Relaxed crystal structures

MgRu2Ge (Fm-3m), relaxed in r2SCAN:
{"group": "Fm-3m", "cell": {"a": 6.047}, "sites": [["Mg", "4a", 0, 0, 0], ["Ge", "4b", 0.5, 0.5, 0.5], ["Ru", "8c", 0.25, 0.25, 0.25]]}

Mg2NiRu3Sn2 (P-4m2), relaxed in r2SCAN:
{"group": "P-4m2", "cell": {"a": 4.406, "c": 6.284}, "sites": [["Ni", "1a", 0, 0, 0], ["Ru", "1b", 0.5, 0.5, 0], ["Ru", "1c", 0.5, 0.5, 0.5], ["Ru", "1d", 0, 0, 0.5], ["Sn", "2g", 0, 0.5, 0.2526], ["Mg", "2g", 0, 0.5, 0.751]]}

Mg2Ru3PdSn2 (P-4m2), relaxed in r2SCAN:
{"group": "P-4m2", "cell": {"a": 4.454, "c": 6.333}, "sites": [["Pd", "1a", 0, 0, 0], ["Ru", "1b", 0.5, 0.5, 0], ["Ru", "1c", 0.5, 0.5, 0.5], ["Ru", "1d", 0, 0, 0.5], ["Sn", "2g", 0, 0.5, 0.2604], ["Mg", "2g", 0, 0.5, 0.7479]]}

Mg3Ru5RhSn3 (I-4m2), relaxed in r2SCAN:
{"group": "I-4m2", "cell": {"a": 4.439, "c": 18.894}, "sites": [["Rh", "2a", 0, 0, 0], ["Ru", "2b", 0, 0, 0.5], ["Ru", "4e", 0, 0, 0.1668], ["Ru", "4e", 0, 0, 0.3336], ["Sn", "4f", 0, 0.5, 0.0841], ["Mg", "2c", 0, 0.5, 0.25], ["Sn", "2d", 0, 0.5, 0.75], ["Mg", "4f", 0, 0.5, 0.5831]]}

Mg3Ru5PdSn3 (Imm2), relaxed in r2SCAN:
{"group": "Imm2", "cell": {"a": 4.452, "b": 13.354, "c": 6.313}, "sites": [["Pd", "2a", 0, 0, 0], ["Ru", "4d", 0, 0.3321, -0.0009], ["Ru", "2a", 0, 0, 0.4937], ["Ru", "4d", 0, 0.3381, 0.5009], ["Sn", "4d", 0, 0.1709, 0.2555], ["Sn", "2b", 0, 0.5, 0.2363], ["Mg", "4d", 0, 0.1675, 0.7467], ["Mg", "2b", 0, 0.5, 0.7538]]}

Mg3Ru5PdSn3 (I-4m2), relaxed in r2SCAN:
{"group": "I-4m2", "cell": {"a": 4.454, "c": 18.933}, "sites": [["Pd", "2a", 0, 0, 0], ["Ru", "2b", 0, 0, 0.5], ["Ru", "4e", 0, 0, 0.1671], ["Ru", "4e", 0, 0, 0.3331], ["Sn", "4f", 0, 0.5, 0.0868], ["Mg", "2c", 0, 0.5, 0.25], ["Sn", "2d", 0, 0.5, 0.75], ["Mg", "4f", 0, 0.5, 0.5848]]}

Mg2NiRu3Sn2 (R3m), relaxed in r2SCAN:
{"group": "R3m", "cell": {"a": 4.416, "c": 21.62}, "sites": [["Ni", "3a", 0, 0, 0], ["Sn", "3a", 0, 0, 0.1254], ["Ru", "3a", 0, 0, 0.2525], ["Mg", "3a", 0, 0, 0.3754], ["Ru", "3a", 0, 0, 0.5002], ["Sn", "3a", 0, 0, 0.6245], ["Ru", "3a", 0, 0, 0.7475], ["Mg", "3a", 0, 0, 0.8747]]}

MgCoRuSn (F-43m), relaxed in r2SCAN:
{"group": "F-43m", "cell": {"a": 6.22}, "sites": [["Mg", "4a", 0, 0, 0], ["Sn", "4b", 0.5, 0.5, 0.5], ["Ru", "4c", 0.25, 0.25, 0.25], ["Co", "4d", 0.75, 0.75, 0.75]]}

Mg2NiRu3Sn2 (Pn-3m), relaxed in r2SCAN:
{"group": "Pn-3m", "origin": 2, "cell": {"a": 6.247}, "sites": [["Ni", "2a", 0.25, 0.25, 0.25], ["Ru", "6d", 0.25, 0.75, 0.75], ["Mg", "4b", 0, 0, 0], ["Sn", "4c", 0.5, 0.5, 0.5]]}

Mg2NiRu3Sn2 (F-43m), relaxed in r2SCAN:
{"group": "F-43m", "cell": {"a": 12.489}, "sites": [["Ni", "16e", 0.1251, 0.1251, 0.1251], ["Ru", "16e", 0.6249, 0.6249, 0.6249], ["Ru", "16e", 0.3726, 0.3726, 0.3726], ["Ru", "16e", 0.8775, 0.8775, 0.8775], ["Mg", "4a", 0, 0, 0], ["Mg", "4b", 0.5, 0.5, 0.5], ["Mg", "24g", -0.0006, 0.25, 0.25], ["Sn", "4c", 0.25, 0.25, 0.25], ["Sn", "4d", 0.75, 0.75, 0.75], ["Sn", "24f", 0.2509, 0, 0]]}
